Relaxed crystal structures

Pt4Au5P (P-3m1), relaxed in r2SCAN:
{"group": "P-3m1", "cell": {"a": 2.915, "c": 22.136}, "sites": [["Pt", "2d", "1/3", "2/3", 0.1026], ["Pt", "2d", "1/3", "2/3", 0.5775], ["Au", "1a", 0, 0, 0], ["Au", "2d", "1/3", "2/3", 0.3148], ["Au", "2d", "1/3", "2/3", 0.7936], ["P", "1b", 0, 0, 0.5]]}

Pt4Au5P (Cmmm), relaxed in r2SCAN:
{"group": "Cmmm", "cell": {"a": 3.954, "b": 41.645, "c": 3.983}, "sites": [["Au", "2b", 0.5, 0, 0], ["Au", "2d", 0, 0, 0.5], ["Au", "4i", 0, 0.0529, 0], ["Au", "4j", 0, 0.4479, 0.5], ["Pt", "4j", 0, 0.1047, 0.5], ["Pt", "4i", 0, 0.3955, 0], ["P", "4i", 0, 0.1383, 0], ["Pt", "4j", 0, 0.1719, 0.5], ["Pt", "4i", 0, 0.3281, 0], ["Au", "4i", 0, 0.2236, 0], ["Au", "4j", 0, 0.2759, 0.5]]}

Pt4Au5P (C2/m), relaxed in r2SCAN:
{"group": "C2/m", "cell": {"a": 8.096, "b": 7.804, "c": 41.745, "beta": 89.83}, "sites": [["Au", "4i", 0.1255, 0, 0.0263], ["Au", "4i", 0.6254, 0, 0.0263], ["Au", "8j", 0.3754, 0.25, 0.0263], ["Au", "4i", 0.3762, 0, 0.0788], ["Au", "4i", 0.8764, 0, 0.0788], ["Au", "8j", 0.1263, 0.25, 0.0788], ["Au", "4i", 0.1272, 0, 0.1313], ["Au", "4i", 0.6271, 0, 0.1313], ["Au", "8j", 0.3771, 0.25, 0.1314], ["Au", "4i", 0.3766, 0, 0.1837], ["Au", "4i", 0.8791, 0, 0.1837], ["Au", "8j", 0.1278, 0.251, 0.1838], ["Au", "4i", 0.1283, 0, 0.2364], ["Au", "4i", 0.6285, 0, 0.236], ["Au", "8j", 0.3784, 0.25, 0.236], ["Pt", "4i", 0.3628, 0, 0.2883], ["Pt", "4i", 0.8944, 0, 0.2885], ["Pt", "8j", 0.129, 0.2683, 0.2877], ["P", "4i", 0.1279, 0, 0.3203], ["P", "4i", 0.6232, 0, 0.3226], ["Pt", "4i", 0.3901, 0, 0.3558], ["Pt", "4i", 0.8554, 0, 0.3557], ["Pt", "8j", 0.1232, 0.2312, 0.3548], ["Pt", "4i", 0.1446, 0, 0.4067], ["Pt", "4i", 0.6111, 0, 0.4067], ["Pt", "8j", 0.377, 0.2685, 0.407], ["P", "4i", 0.3781, 0, 0.4393], ["P", "4i", 0.88, 0, 0.4416], ["Pt", "4i", 0.1109, 0, 0.4745], ["Pt", "4i", 0.647, 0, 0.4744], ["Pt", "8j", 0.3781, 0.2303, 0.474]]}

Pt4Au5P (P-42m), relaxed in r2SCAN:
{"group": "P-42m", "cell": {"a": 4.024, "c": 20.64}, "sites": [["Au", "2e", 0.5, 0, 0], ["Au", "2g", 0, 0, 0.1028], ["Au", "2h", 0.5, 0.5, 0.1049], ["Pt", "4m", 0, 0.5, 0.2085], ["P", "2g", 0, 0, 0.2653], ["Pt", "4n", 0.2602, 0.2602, 0.3471], ["Au", "4n", 0.2495, 0.2495, 0.5519]]}

Pt4Au5P (Amm2), relaxed in r2SCAN:
{"group": "Amm2", "cell": {"a": 3.995, "b": 3.982, "c": 41.284}, "sites": [["Pt", "2b", 0.5, 0, 0.0002], ["Pt", "2a", 0, 0, 0.5], ["P", "2a", 0, 0, 0.0311], ["Pt", "2b", 0.5, 0, 0.0686], ["Pt", "2a", 0, 0, 0.5684], ["P", "2b", 0.5, 0, 0.6054], ["Pt", "2b", 0.5, 0, 0.1371], ["Pt", "2a", 0, 0, 0.637], ["Pt", "2a", 0, 0, 0.1873], ["Pt", "2b", 0.5, 0, 0.6861], ["Au", "2b", 0.5, 0, 0.2365], ["Au", "2a", 0, 0, 0.7366], ["Au", "2a", 0, 0, 0.2889], ["Au", "2b", 0.5, 0, 0.7892], ["Au", "2b", 0.5, 0, 0.3418], ["Au", "2a", 0, 0, 0.8418], ["Au", "2a", 0, 0, 0.3945], ["Au", "2b", 0.5, 0, 0.8947], ["Au", "2b", 0.5, 0, 0.4473], ["Au", "2a", 0, 0, 0.9474]]}

Pt4Au5P (C2/m), relaxed in r2SCAN:
{"group": "C2/m", "cell": {"a": 7.968, "b": 7.962, "c": 20.879, "beta": 95.62}, "sites": [["Au", "4i", 0.1392, 0, 0.0526], ["Au", "4i", 0.6365, 0, 0.0526], ["Au", "8j", 0.3878, 0.2513, 0.0524], ["Au", "4i", 0.4133, 0, 0.1574], ["Au", "4i", 0.9136, 0, 0.1574], ["Au", "8j", 0.1635, 0.2501, 0.1575], ["Pt", "4i", 0.2071, 0, 0.2614], ["Pt", "4i", 0.6715, 0, 0.2614], ["Pt", "8j", 0.4393, 0.2679, 0.2615], ["P", "4i", 0.4565, 0, 0.3287], ["P", "4i", 0.9565, 0, 0.3288], ["Pt", "4i", 0.2054, 0, 0.3961], ["Pt", "4i", 0.7422, 0, 0.3961], ["Pt", "8j", 0.4738, 0.2315, 0.3961], ["Au", "2c", 0, 0, 0.5], ["Au", "2d", 0.5, 0, 0.5], ["Au", "4f", 0.25, 0.25, 0.5]]}

Pt4Au5P (Cmcm), relaxed in r2SCAN:
{"group": "Cmcm", "cell": {"a": 3.943, "b": 41.642, "c": 3.995}, "sites": [["Pt", "4c", 0, 0.1308, 0.25], ["Pt", "4c", 0, 0.1983, 0.25], ["Pt", "4c", 0, 0.3019, 0.25], ["Pt", "4c", 0, 0.369, 0.25], ["Au", "4c", 0, 0.0263, 0.25], ["Au", "4c", 0, 0.4737, 0.25], ["Au", "4c", 0, 0.5794, 0.25], ["Au", "4c", 0, 0.7491, 0.25], ["Au", "4c", 0, 0.9214, 0.25], ["P", "4c", 0, 0.6646, 0.25]]}
